Relaxed structures from a DFT study of the reaction O-SiH(NMe2)2* + O3 → O-Si(NMe2)2(OOOH)* (oxidant's insertion; following O-H* + SiH(NMe2)3 → O-SiH(NMe2)2* + HNMe2; the grafted Si is bonded to one O of the surface) on α-cristobalite SiO2(101) with 4.9 single silanols per nm²

They can include metastable forms and reference structures, such as a clean host or a free molecule. Learned potentials proposed many of the starting structures, and made any amorphous part.

A slab (C4H28N2O67Si33), relaxed in r2SCAN+rVV10 with the first 40 atoms held:
134
Lattice="12.8567 0 0 -2.0524 12.6918 0 0 0 27.5" pbc="T T F"
H 7.08 2.814 6
H 3.353 5.987 6
H -0.375 9.16 6
H 8.755 12.333 6
H 1.73 0.184 6.474
H 10.859 3.357 6.474
H 7.132 6.53 6.474
H 3.405 9.703 6.474
O 5.86 1.102 7.332
O 2.133 4.275 7.332
O 11.262 7.448 7.332
O 7.535 10.621 7.332
Si 6.589 2.542 7.355
Si 2.862 5.715 7.355
Si -0.866 8.888 7.355
Si 8.264 12.061 7.355
Si 2.254 0.295 7.843
O 9.267 0.518 7.773
Si 11.383 3.467 7.843
O 5.539 3.691 7.773
Si 7.656 6.64 7.843
O 1.812 6.864 7.773
Si 3.929 9.813 7.843
O 10.941 10.037 7.773
O 0 2.816 7.898
O 9.129 5.989 7.898
O 5.402 9.162 7.898
O 1.675 12.335 7.898
Si 5.232 0.017 8.345
O 2.383 1.84 8.29
Si 1.505 3.19 8.345
O 11.512 5.013 8.29
Si 10.634 6.363 8.345
O 7.785 8.186 8.29
Si 6.907 9.536 8.345
O 4.058 11.358 8.29
O 7.806 2.577 8.414
O 4.078 5.75 8.414
O 0.351 8.923 8.414
O 9.481 12.096 8.414
Si 9.107 1.721 8.848
O 10.408 2.677 8.863
Si 5.377 4.889 8.855
O 6.679 5.846 8.864
Si 1.651 8.068 8.86
O 2.956 9.018 8.863
Si 10.776 11.238 8.85
O -0.774 12.19 8.865
O 5.277 0.655 9.821
O 1.533 3.828 9.826
O 10.659 7.003 9.824
O 6.907 10.16 9.833
O 8.928 1.147 10.346
O 5.186 4.294 10.347
O 10.541 10.673 10.344
O 1.458 7.544 10.38
Si 4.594 0.379 11.25
O 0.079 2.158 11.234
O 9.167 5.361 11.229
O 1.775 11.646 11.199
Si 0.869 3.573 11.268
Si 9.977 6.764 11.26
O 5.487 8.516 11.316
Si 6.265 9.936 11.295
O 3.554 1.576 11.563
O -0.141 4.784 11.609
O 8.976 7.981 11.597
O 5.259 11.154 11.632
Si 9.406 1.382 11.875
Si 5.649 4.493 11.887
Si 1.917 7.729 11.926
Si 11.054 10.865 11.867
O -0.328 10.24 12.022
O 10.868 0.757 12.14
O 7.13 3.904 12.142
O 9.534 2.951 12.233
O 3.386 7.11 12.158
O 5.74 6.058 12.256
O -1.67 12.427 12.262
O 5.741 0.412 12.39
Si 12.418 1.12 12.374
O 2.029 3.567 12.398
Si 8.672 4.31 12.365
O 11.134 6.756 12.391
Si 4.939 7.451 12.417
O 2.02 9.281 12.381
O 7.448 9.975 12.396
Si 1.189 10.669 12.363
Si 3.341 2.678 12.732
O 8.336 0.634 12.823
O 4.614 3.674 12.832
Si -0.395 5.906 12.751
Si 8.753 9.094 12.755
O 10.033 10.079 12.846
Si 5.043 12.293 12.759
O 0.862 6.917 12.851
O -0.209 1.808 13.836
O 8.898 4.986 13.833
O 1.277 11.493 13.757
O 5.132 8.048 13.912
H 3.184 0.932 14.099
O 3.031 1.89 14.127
H 0.696 1.767 14.173
H 9.806 4.957 14.164
O -0.746 5.178 14.167
H 6.036 8.21 14.214
O 8.408 8.365 14.168
O 4.849 11.598 14.191
H -0.387 4.296 14.312
H 8.731 7.468 14.3
H 1.953 11.279 14.459
H 6.004 1.513 14.638
H 3.42 9.118 15.19
C 6.272 1.74 15.67
H 7.087 2.472 15.652
H 1.742 9.234 15.78
Si 4.505 11.661 15.777
C 2.773 9.558 15.95
N 2.859 11.01 15.917
H 5.401 2.215 16.139
N 6.674 0.542 16.386
H 5.403 10.761 16.521
H 4.029 0.049 16.706
H 0.935 11.294 16.693
C 1.954 11.66 16.844
H 3.092 9.168 16.938
C 6.989 0.776 17.784
H 7.802 1.505 17.876
H 2.238 11.452 17.897
H 6.12 1.166 18.331
H 5.247 12.542 18.269
O 3.81 8.992 18.797
O 3.126 10.925 19.527
O 3.062 9.646 19.6

A slab (C4H28N2O67Si33), relaxed in r2SCAN+rVV10 with the first 40 atoms held:
134
Lattice="12.8567 0 0 -2.0524 12.6918 0 0 0 27.5" pbc="T T F"
H 7.08 2.814 6
H 3.353 5.987 6
H -0.375 9.16 6
H 8.755 12.333 6
H 1.73 0.184 6.474
H 10.859 3.357 6.474
H 7.132 6.53 6.474
H 3.405 9.703 6.474
O 5.86 1.102 7.332
O 2.133 4.275 7.332
O 11.262 7.448 7.332
O 7.535 10.621 7.332
Si 6.589 2.542 7.355
Si 2.862 5.715 7.355
Si -0.866 8.888 7.355
Si 8.264 12.061 7.355
Si 2.254 0.295 7.843
O 9.267 0.518 7.773
Si 11.383 3.467 7.843
O 5.539 3.691 7.773
Si 7.656 6.64 7.843
O 1.812 6.864 7.773
Si 3.929 9.813 7.843
O 10.941 10.037 7.773
O 0 2.816 7.898
O 9.129 5.989 7.898
O 5.402 9.162 7.898
O 1.675 12.335 7.898
Si 5.232 0.017 8.345
O 2.383 1.84 8.29
Si 1.505 3.19 8.345
O 11.512 5.013 8.29
Si 10.634 6.363 8.345
O 7.785 8.186 8.29
Si 6.907 9.536 8.345
O 4.058 11.358 8.29
O 7.806 2.577 8.414
O 4.078 5.75 8.414
O 0.351 8.923 8.414
O 9.481 12.096 8.414
Si 9.107 1.721 8.847
O 10.407 2.678 8.863
Si 5.377 4.889 8.854
O 6.679 5.846 8.865
Si 1.651 8.069 8.861
O 2.957 9.018 8.863
Si 10.776 11.238 8.85
O -0.775 12.19 8.865
O 5.28 0.661 9.817
O 1.534 3.826 9.827
O 10.659 7 9.826
O 6.9 10.163 9.833
O 8.929 1.144 10.344
O 5.186 4.289 10.345
O 10.537 10.671 10.342
O 1.464 7.547 10.382
Si 4.591 0.38 11.241
O 0.072 2.163 11.237
O 9.164 5.361 11.235
O 1.775 11.646 11.183
Si 0.87 3.574 11.27
Si 9.978 6.762 11.263
O 5.496 8.509 11.317
Si 6.267 9.932 11.298
O 3.551 1.578 11.551
O -0.134 4.791 11.611
O 8.978 7.981 11.599
O 5.254 11.14 11.653
Si 9.406 1.379 11.872
Si 5.646 4.486 11.886
Si 1.92 7.743 11.929
Si 11.058 10.864 11.863
O -0.326 10.239 12.013
O 10.867 0.754 12.142
O 7.128 3.897 12.144
O 9.533 2.948 12.23
O 3.388 7.123 12.171
O 5.736 6.05 12.254
O -1.668 12.428 12.254
O 5.74 0.417 12.38
Si 12.417 1.118 12.373
O 2.028 3.561 12.402
Si 8.67 4.305 12.366
O 11.134 6.754 12.395
Si 4.946 7.448 12.421
O 2.021 9.295 12.38
O 7.454 9.977 12.394
Si 1.188 10.685 12.362
Si 3.34 2.669 12.73
O 8.335 0.631 12.82
O 4.612 3.667 12.832
Si -0.389 5.912 12.752
Si 8.758 9.097 12.755
O 10.039 10.08 12.846
Si 5.037 12.296 12.761
O 0.863 6.929 12.852
O 1.276 11.526 13.739
O -0.206 1.799 13.838
O 8.894 4.972 13.839
O 5.16 8.04 13.914
H 3.178 0.907 14.073
O 3.039 1.868 14.119
H 0.7 1.752 14.172
H 9.806 4.952 14.162
O -0.735 5.182 14.169
H 6.065 8.19 14.215
O 8.411 8.37 14.169
O 4.836 11.64 14.213
H -0.375 4.3 14.308
H 8.746 7.478 14.31
H 6.168 1.592 14.5
H 1.936 11.313 14.492
H 3.493 9.154 15.078
H 1.759 9.183 15.438
C 6.284 1.821 15.557
H 7.164 2.465 15.676
C 2.744 9.517 15.781
N 2.766 10.991 15.842
Si 4.363 11.704 15.763
H 5.401 2.395 15.865
N 6.416 0.616 16.352
H 5.307 10.903 16.573
H 0.824 11.145 16.614
H 2.946 9.079 16.762
H 1.824 12.586 16.846
C 1.831 11.496 16.853
O 5.564 8.755 17.725
C 6.548 0.868 17.773
H 2.087 11.146 17.859
H 7.351 1.59 17.96
H 5.622 1.279 18.195
H 4.723 12.637 18.31
O 5.569 9.503 18.747
O 4.561 10.274 18.905

A slab (C4H28N2O67Si33), relaxed in r2SCAN+rVV10 with the first 40 atoms held:
134
Lattice="12.8567 0 0 -2.0524 12.6918 0 0 0 27.5" pbc="T T F"
H 7.08 2.814 6
H 3.353 5.987 6
H -0.375 9.16 6
H 8.755 12.333 6
H 1.73 0.184 6.474
H 10.859 3.357 6.474
H 7.132 6.53 6.474
H 3.405 9.703 6.474
O 5.86 1.102 7.332
O 2.133 4.275 7.332
O 11.262 7.448 7.332
O 7.535 10.621 7.332
Si 6.589 2.542 7.355
Si 2.862 5.715 7.355
Si -0.866 8.888 7.355
Si 8.264 12.061 7.355
Si 2.254 0.295 7.843
O 9.267 0.518 7.773
Si 11.383 3.467 7.843
O 5.539 3.691 7.773
Si 7.656 6.64 7.843
O 1.812 6.864 7.773
Si 3.929 9.813 7.843
O 10.941 10.037 7.773
O 0 2.816 7.898
O 9.129 5.989 7.898
O 5.402 9.162 7.898
O 1.675 12.335 7.898
Si 5.232 0.017 8.345
O 2.383 1.84 8.29
Si 1.505 3.19 8.345
O 11.512 5.013 8.29
Si 10.634 6.363 8.345
O 7.785 8.186 8.29
Si 6.907 9.536 8.345
O 4.058 11.358 8.29
O 7.806 2.577 8.414
O 4.078 5.75 8.414
O 0.351 8.923 8.414
O 9.481 12.096 8.414
Si 9.108 1.722 8.846
O 10.407 2.679 8.862
Si 5.377 4.888 8.855
O 6.678 5.846 8.865
Si 1.651 8.069 8.862
O 2.957 9.018 8.863
Si 10.776 11.238 8.851
O -0.774 12.19 8.865
O 5.279 0.652 9.822
O 1.532 3.826 9.826
O 10.658 7 9.826
O 6.904 10.16 9.833
O 8.933 1.147 10.342
O 5.182 4.29 10.346
O 10.538 10.676 10.346
O 1.462 7.551 10.385
Si 4.584 0.372 11.244
O 0.067 2.163 11.237
O 9.153 5.367 11.233
O 1.762 11.642 11.188
Si 0.863 3.573 11.267
Si 9.972 6.765 11.261
O 5.486 8.507 11.311
Si 6.26 9.93 11.293
O 3.548 1.574 11.549
O -0.142 4.79 11.605
O 8.976 7.987 11.594
O 5.247 11.141 11.633
Si 9.401 1.386 11.873
Si 5.639 4.486 11.888
Si 1.91 7.744 11.934
Si 11.047 10.87 11.871
O -0.338 10.243 12.031
O 10.859 0.759 12.149
O 7.122 3.901 12.146
O 9.529 2.956 12.228
O 3.379 7.126 12.18
O 5.724 6.05 12.259
O -1.678 12.433 12.265
O 5.725 0.397 12.393
Si 12.408 1.124 12.379
O 2.023 3.563 12.397
Si 8.664 4.31 12.366
O 11.126 6.752 12.396
Si 4.938 7.451 12.421
O 2.008 9.294 12.394
O 7.439 9.973 12.396
Si 1.177 10.685 12.373
Si 3.332 2.667 12.725
Si 5.038 12.29 12.75
O 8.315 0.642 12.802
O 4.607 3.661 12.832
Si -0.398 5.907 12.751
Si 8.747 9.097 12.756
O 10.024 10.085 12.849
O 0.853 6.926 12.853
O 1.266 11.531 13.749
O -0.215 1.817 13.839
O 8.886 4.983 13.837
O 5.159 8.05 13.912
H 3.149 0.902 14.061
O 3.025 1.865 14.113
H 0.689 1.767 14.177
H 9.794 4.948 14.17
O -0.737 5.168 14.165
H 6.069 8.219 14.19
O 8.397 8.358 14.163
O 4.864 11.608 14.195
H -0.409 4.269 14.281
H 8.727 7.462 14.29
H 5.989 1.538 14.526
H 1.947 11.353 14.486
H 3.441 9.208 15.052
H 1.741 9.275 15.544
C 6.154 1.793 15.571
H 6.933 2.559 15.617
O 8.93 0.591 15.692
C 2.754 9.595 15.805
N 2.813 11.068 15.846
Si 4.452 11.695 15.754
H 5.222 2.218 15.962
N 6.554 0.628 16.339
H 5.337 10.868 16.593
H 0.902 11.281 16.685
O 9.629 0.697 16.773
H 3.016 9.155 16.775
H 4 0.003 16.867
C 1.927 11.605 16.882
O 7.901 12.291 17.353
C 6.815 0.906 17.73
H 7.64 1.623 17.829
H 2.203 11.261 17.888
H 5.934 1.346 18.214
H 5.043 12.688 18.262

A slab (C4H28N2O67Si33), relaxed in r2SCAN+rVV10 with the first 40 atoms held:
134
Lattice="12.8567 0 0 -2.0524 12.6918 0 0 0 27.5" pbc="T T F"
H 7.08 2.814 6
H 3.353 5.987 6
H -0.375 9.16 6
H 8.755 12.333 6
H 1.73 0.184 6.474
H 10.859 3.357 6.474
H 7.132 6.53 6.474
H 3.405 9.703 6.474
O 5.86 1.102 7.332
O 2.133 4.275 7.332
O 11.262 7.448 7.332
O 7.535 10.621 7.332
Si 6.589 2.542 7.355
Si 2.862 5.715 7.355
Si -0.866 8.888 7.355
Si 8.264 12.061 7.355
Si 2.254 0.294 7.843
O 9.266 0.518 7.774
Si 11.383 3.467 7.843
O 5.539 3.691 7.774
Si 7.656 6.64 7.843
O 1.812 6.864 7.774
Si 3.929 9.813 7.843
O 10.942 10.037 7.774
O 0 2.816 7.898
O 9.129 5.989 7.898
O 5.402 9.162 7.898
O 1.675 12.335 7.898
Si 5.232 0.017 8.345
O 2.383 1.84 8.29
Si 1.505 3.19 8.345
O 11.512 5.013 8.29
Si 10.634 6.363 8.345
O 7.785 8.186 8.29
Si 6.907 9.536 8.345
O 4.058 11.358 8.29
O 7.806 2.577 8.414
O 4.078 5.75 8.414
O 0.351 8.923 8.414
O 9.48 12.096 8.414
Si 9.107 1.723 8.842
O 10.408 2.678 8.865
Si 5.374 4.888 8.854
O 6.678 5.842 8.866
Si 1.654 8.07 8.857
O 2.957 9.021 8.862
Si 10.776 11.238 8.852
O -0.774 12.189 8.865
O 5.301 0.653 9.821
O 1.513 3.828 9.828
O 10.666 6.97 9.839
O 6.912 10.162 9.835
O 8.918 1.14 10.331
O 5.149 4.289 10.339
O 10.544 10.671 10.346
O 1.484 7.549 10.379
Si 4.607 0.36 11.239
O 1.78 11.635 11.165
O 0.091 2.163 11.272
Si 0.876 3.58 11.288
O 9.169 5.361 11.296
Si 10.017 6.74 11.296
O 5.568 8.452 11.305
Si 6.3 9.895 11.301
O 3.567 1.554 11.548
O 9.029 7.976 11.617
O -0.121 4.79 11.664
O 5.254 11.073 11.674
Si 9.418 1.358 11.851
Si 5.659 4.441 11.868
Si 1.965 7.749 11.916
Si 11.074 10.863 11.864
O 7.136 3.813 12.036
O -0.309 10.226 12.003
O 10.873 0.71 12.082
O 3.432 7.121 12.147
O 9.542 2.916 12.249
O 5.766 5.996 12.277
Si 1.204 10.669 12.341
O -1.645 12.425 12.256
O 5.744 0.359 12.395
Si 12.408 1.1 12.377
O 2.066 3.562 12.385
Si 8.656 4.266 12.372
O 11.173 6.727 12.423
Si 4.993 7.408 12.413
O 2.069 9.303 12.367
O 7.483 9.959 12.399
Si 3.354 2.65 12.721
Si 5.058 12.258 12.75
O 8.345 0.598 12.786
O 4.648 3.619 12.84
Si -0.324 5.929 12.807
Si 8.794 9.088 12.768
O 0.91 6.967 12.85
O 10.065 10.084 12.86
O 1.273 11.51 13.729
O 8.831 4.926 13.841
O 12.53 1.746 13.863
O 5.207 8.018 13.903
H 3.081 0.872 14.017
O 3.043 1.84 14.106
H 0.562 1.908 14.199
H 6.122 8.153 14.186
O 8.443 8.361 14.183
O 4.914 11.638 14.231
O -0.412 5.291 14.29
H 8.826 7.489 14.335
H 11.853 4.545 14.422
H 1.966 11.345 14.435
H 6.69 1.813 14.505
H 8.924 4.309 14.601
H 3.554 9.237 15.136
H 5.062 1.794 15.187
O 9.055 1.946 15.263
C 6.126 1.836 15.441
H 1.834 9.276 15.548
Si 4.463 11.762 15.769
H 6.333 2.783 15.937
O 9.098 3.105 15.894
C 2.827 9.62 15.854
N 2.856 11.095 15.88
O 8.807 0.928 15.995
N 6.519 0.736 16.303
H 5.402 11.034 16.644
H 0.899 11.266 16.607
H 3.925 0.035 16.78
H 3.049 9.196 16.84
C 1.898 11.639 16.845
C 6.539 1.024 17.726
H 7.191 1.875 17.922
H 2.13 11.349 17.877
H 5.532 1.256 18.094
H 6.92 0.164 18.277

A slab (C4H28N2O64Si33), relaxed in r2SCAN+rVV10 with the first 40 atoms held:
131
Lattice="12.8567 0 0 -2.0524 12.6918 0 0 0 27.5" pbc="T T F"
H 7.08 2.814 6
H 3.353 5.987 6
H -0.375 9.16 6
H 8.755 12.333 6
H 1.73 0.184 6.474
H 10.859 3.357 6.474
H 7.132 6.53 6.474
H 3.405 9.703 6.474
O 5.86 1.102 7.332
O 2.133 4.275 7.332
O 11.262 7.448 7.332
O 7.535 10.621 7.332
Si 6.589 2.542 7.355
Si 2.862 5.715 7.355
Si -0.866 8.888 7.355
Si 8.264 12.061 7.355
Si 2.254 0.294 7.843
O 9.266 0.518 7.774
Si 11.383 3.467 7.843
O 5.539 3.691 7.774
Si 7.656 6.64 7.843
O 1.812 6.864 7.774
Si 3.929 9.813 7.843
O 10.942 10.037 7.774
O 0 2.816 7.898
O 9.129 5.989 7.898
O 5.402 9.162 7.898
O 1.675 12.335 7.898
Si 5.232 0.017 8.345
O 2.383 1.84 8.29
Si 1.505 3.19 8.345
O 11.512 5.013 8.29
Si 10.634 6.363 8.345
O 7.785 8.186 8.29
Si 6.907 9.536 8.345
O 4.058 11.358 8.29
O 7.806 2.577 8.414
O 4.078 5.75 8.414
O 0.351 8.923 8.414
O 9.48 12.096 8.414
Si 9.107 1.721 8.85
O 10.408 2.677 8.863
Si 5.377 4.889 8.853
O 6.678 5.847 8.864
Si 1.651 8.068 8.859
O 2.956 9.018 8.863
Si 10.776 11.238 8.85
O -0.775 12.19 8.865
O 5.271 0.653 9.823
O 1.529 3.829 9.826
O 10.662 7.009 9.821
O 6.912 10.161 9.833
O 5.184 4.29 10.342
O 10.541 10.669 10.343
O 8.933 1.153 10.353
O 1.461 7.538 10.377
O 0.069 2.17 11.243
O 9.165 5.367 11.217
O 1.753 11.667 11.212
Si 4.585 0.394 11.255
Si 0.863 3.583 11.268
Si 9.974 6.769 11.253
O 5.464 8.539 11.313
Si 6.256 9.951 11.29
O 3.556 1.602 11.561
O -0.146 4.798 11.604
O 8.969 7.987 11.583
O 5.262 11.182 11.611
Si 9.401 1.392 11.884
Si 5.645 4.506 11.881
Si 1.915 7.736 11.923
Si 11.049 10.868 11.866
O -0.336 10.241 12.034
O 7.126 3.918 12.14
O 10.862 0.769 12.163
O 9.526 2.962 12.242
O 5.743 6.076 12.226
O 3.381 7.115 12.171
O -1.678 12.431 12.252
O 5.73 0.426 12.397
Si 12.416 1.126 12.381
O 2.02 3.584 12.399
Si 8.667 4.323 12.36
O 11.126 6.766 12.39
Si 4.937 7.461 12.41
O 2.02 9.291 12.362
O 7.433 9.973 12.402
Si 1.183 10.677 12.372
Si 3.338 2.7 12.733
Si -0.4 5.918 12.747
Si 8.745 9.095 12.746
O 8.33 0.641 12.831
O 4.603 3.705 12.829
O 0.854 6.932 12.849
O 10.019 10.088 12.843
Si 5.031 12.305 12.755
O -0.191 1.8 13.846
O 8.896 5.021 13.82
O 1.285 11.477 13.775
O 5.148 8.042 13.909
H 3.233 0.974 14.135
O 3.014 1.918 14.127
H 0.725 1.772 14.158
H 9.803 4.981 14.153
O -0.75 5.19 14.163
H 8.696 7.428 14.241
H 6.049 8.249 14.188
O 8.419 8.348 14.157
O 4.855 11.571 14.171
H -0.38 4.313 14.312
H 1.948 11.228 14.489
H 3.488 9.012 15.152
H 7.098 11.143 15.201
H 1.748 9.092 15.489
Si 4.363 11.626 15.722
C 2.739 9.397 15.842
N 2.813 10.861 15.911
H 6.152 0.351 16.083
C 6.975 10.829 16.237
H 7.407 9.828 16.336
H 0.825 11.177 16.519
N 5.568 10.815 16.601
H 2.903 8.94 16.825
C 1.839 11.417 16.852
H 7.553 11.511 16.877
H 1.936 12.502 16.9
H 1.968 11.009 17.862
C 5.338 10.39 17.967
H 5.704 9.368 18.119
H 4.272 10.4 18.201
H 5.848 11.039 18.692

A slab (C4H28N2O67Si33), relaxed in r2SCAN+rVV10 with the first 40 atoms held:
134
Lattice="12.8567 0 0 -2.0524 12.6918 0 0 0 27.5" pbc="T T F"
H 7.08 2.814 6
H 3.353 5.987 6
H -0.375 9.16 6
H 8.755 12.333 6
H 1.73 0.184 6.474
H 10.859 3.357 6.474
H 7.132 6.53 6.474
H 3.405 9.703 6.474
O 5.86 1.102 7.332
O 2.133 4.275 7.332
O 11.262 7.448 7.332
O 7.535 10.621 7.332
Si 6.589 2.542 7.355
Si 2.862 5.715 7.355
Si -0.866 8.888 7.355
Si 8.264 12.061 7.355
Si 2.254 0.295 7.843
O 9.267 0.518 7.773
Si 11.383 3.467 7.843
O 5.539 3.691 7.773
Si 7.656 6.64 7.843
O 1.812 6.864 7.773
Si 3.929 9.813 7.843
O 10.941 10.037 7.773
O 0 2.816 7.898
O 9.129 5.989 7.898
O 5.402 9.162 7.898
O 1.675 12.335 7.898
Si 5.232 0.017 8.345
O 2.383 1.84 8.29
Si 1.505 3.19 8.345
O 11.512 5.013 8.29
Si 10.634 6.363 8.345
O 7.785 8.186 8.29
Si 6.907 9.536 8.345
O 4.058 11.358 8.29
O 7.806 2.577 8.414
O 4.078 5.75 8.414
O 0.351 8.923 8.414
O 9.481 12.096 8.414
Si 9.109 1.722 8.845
O 10.408 2.68 8.861
Si 5.377 4.891 8.856
O 6.678 5.849 8.863
Si 1.648 8.066 8.853
O 2.955 9.015 8.866
Si 10.778 11.238 8.852
O -0.774 12.19 8.864
O 5.27 0.637 9.832
O 1.536 3.832 9.823
O 10.665 7.012 9.819
O 6.899 10.15 9.838
O 8.945 1.147 10.342
O 10.556 10.672 10.348
O 5.193 4.315 10.356
O 1.427 7.51 10.354
O 0.103 2.149 11.235
O 9.157 5.382 11.213
Si 4.604 0.385 11.276
Si 0.875 3.572 11.266
Si 9.98 6.775 11.254
Si 6.267 9.954 11.308
O 1.763 11.663 11.252
O 5.473 8.541 11.364
O 3.578 1.596 11.582
O -0.154 4.769 11.603
O 8.985 7.997 11.59
O 5.281 11.186 11.641
Si 9.428 1.407 11.864
Si 5.662 4.509 11.896
Si 1.905 7.687 11.89
Si 11.071 10.861 11.873
O -0.316 10.226 12.04
O 10.883 0.769 12.144
O 7.142 3.916 12.142
O 3.375 7.051 12.081
O 9.563 2.98 12.202
O 5.758 6.077 12.28
O 2.043 9.24 12.324
O -1.654 12.423 12.266
O 5.751 0.42 12.415
Si 12.437 1.117 12.378
O 2.037 3.587 12.393
Si 8.686 4.326 12.354
O 11.134 6.753 12.387
Si 4.902 7.437 12.403
O 7.456 9.979 12.402
Si 1.21 10.629 12.379
Si 3.35 2.705 12.741
Si -0.403 5.89 12.747
O 8.345 0.69 12.814
O 4.622 3.702 12.84
O 0.864 6.891 12.839
Si 8.763 9.097 12.76
Si 5.069 12.327 12.776
O 10.038 10.089 12.851
O -0.186 1.804 13.84
O 8.918 5.001 13.82
O 1.375 11.354 13.821
O 4.952 8.02 13.929
O 3 1.948 14.142
H 3.336 1.047 14.246
H 0.721 1.758 14.175
H 9.825 4.964 14.155
O -0.761 5.162 14.16
O 8.429 8.366 14.171
O 4.953 11.636 14.212
H -0.394 4.285 14.312
H 8.731 7.46 14.295
H 5.802 8.267 14.314
H 7.559 11.462 14.41
H 1.951 10.889 14.455
H 3.629 8.937 14.733
H 6.474 1.602 15.078
O 3.044 9.593 15.179
H 8.518 12.684 15.249
C 7.859 11.819 15.393
Si 5.099 11.75 15.831
H 4.949 1.855 15.933
H 8.44 11.028 15.884
C 5.975 1.489 16.044
N 6.697 12.197 16.176
N 5.987 0.101 16.479
O 3.563 9.643 16.492
O 4.924 10.21 16.461
H 6.489 2.144 16.762
H 9.735 0.906 17.392
C 9.094 0.022 17.487
H 4.225 0.135 17.625
C 3.236 12.585 17.734
H 8.194 0.312 18.032
H 3.316 11.548 18.051
H 7.581 11.97 18.089
H 5.692 0.536 18.53

A slab (C4H28N2O67Si33), relaxed in r2SCAN+rVV10 with the first 40 atoms held:
134
Lattice="12.8567 0 0 -2.0524 12.6918 0 0 0 27.5" pbc="T T F"
H 7.08 2.814 6
H 3.353 5.987 6
H -0.375 9.16 6
H 8.755 12.333 6
H 1.73 0.184 6.474
H 10.859 3.357 6.474
H 7.132 6.53 6.474
H 3.405 9.703 6.474
O 5.86 1.102 7.332
O 2.133 4.275 7.332
O 11.262 7.448 7.332
O 7.535 10.621 7.332
Si 6.589 2.542 7.355
Si 2.862 5.715 7.355
Si -0.866 8.888 7.355
Si 8.264 12.061 7.355
Si 2.254 0.295 7.843
O 9.267 0.518 7.773
Si 11.383 3.467 7.843
O 5.539 3.691 7.773
Si 7.656 6.64 7.843
O 1.812 6.864 7.773
Si 3.929 9.813 7.843
O 10.941 10.037 7.773
O 0 2.816 7.898
O 9.129 5.989 7.898
O 5.402 9.162 7.898
O 1.675 12.335 7.898
Si 5.232 0.017 8.345
O 2.383 1.84 8.29
Si 1.505 3.19 8.345
O 11.512 5.013 8.29
Si 10.634 6.363 8.345
O 7.785 8.186 8.29
Si 6.907 9.536 8.345
O 4.058 11.358 8.29
O 7.806 2.577 8.414
O 4.078 5.75 8.414
O 0.351 8.923 8.414
O 9.481 12.096 8.414
Si 9.108 1.721 8.848
O 10.407 2.679 8.862
Si 5.378 4.891 8.854
O 6.679 5.849 8.863
Si 1.649 8.067 8.855
O 2.955 9.017 8.864
Si 10.778 11.237 8.851
O -0.775 12.191 8.864
O 5.26 0.644 9.828
O 1.531 3.827 9.827
O 10.657 7.008 9.822
O 6.908 10.167 9.83
O 8.937 1.143 10.344
O 10.558 10.663 10.344
O 5.198 4.31 10.352
O 1.443 7.515 10.36
O 0.088 2.156 11.245
O 9.17 5.366 11.23
Si 4.593 0.397 11.272
Si 0.866 3.575 11.271
Si 9.978 6.769 11.26
O 5.476 8.533 11.304
Si 6.259 9.952 11.289
O 1.751 11.676 11.257
O 3.574 1.613 11.583
O -0.154 4.78 11.607
O 8.973 7.984 11.596
O 5.255 11.169 11.626
Si 9.42 1.382 11.871
Si 5.665 4.517 11.89
Si 1.915 7.702 11.899
Si 11.068 10.856 11.869
O -0.32 10.223 12.047
O 10.879 0.753 12.141
O 3.387 7.073 12.108
O 9.544 2.953 12.222
O 7.139 3.916 12.151
O 5.769 6.086 12.258
O 2.047 9.256 12.325
O -1.655 12.42 12.254
O 5.752 0.436 12.398
Si 12.431 1.11 12.38
O 2.024 3.587 12.404
Si 8.686 4.312 12.368
O 11.136 6.766 12.389
Si 4.925 7.454 12.381
O 7.439 9.977 12.395
Si 1.205 10.637 12.383
Si 3.348 2.719 12.743
Si -0.4 5.905 12.749
O 8.349 0.64 12.82
O 4.613 3.726 12.833
O 0.869 6.902 12.839
Si 8.749 9.099 12.752
O 10.029 10.084 12.842
Si 5.046 12.306 12.762
O -0.195 1.778 13.849
O 8.92 4.979 13.837
O 1.351 11.375 13.82
O 5.052 8.076 13.885
H 0.709 1.723 14.189
O 3.027 1.971 14.154
H 9.831 4.95 14.163
O -0.766 5.186 14.164
H 5.939 8.248 14.229
O 8.393 8.383 14.168
O 4.878 11.599 14.192
H 3.421 1.099 14.288
H 8.754 7.506 14.335
H -0.349 4.34 14.358
H 1.932 10.983 14.493
H 6.992 1.876 14.861
H 3.693 8.747 14.943
H 7.27 11.02 14.885
H 5.38 2.496 15.239
H 8.307 12.303 15.522
C 6.23 1.938 15.641
O 3.03 8.823 15.665
C 7.535 11.57 15.787
Si 4.793 11.981 15.781
O 2.913 10.196 15.878
N 5.82 0.61 16.076
N 6.368 12.238 16.335
H 6.652 2.522 16.471
H 7.97 10.864 16.504
O 4.175 10.636 16.551
H 3.887 1.133 16.727
C 4.791 0.64 17.102
H 9.439 1.092 17.332
H 2.479 12.321 17.412
C 8.702 0.306 17.537
H 7.793 0.779 17.911
H 5.122 1.199 17.989
H 7.053 12.358 18.331
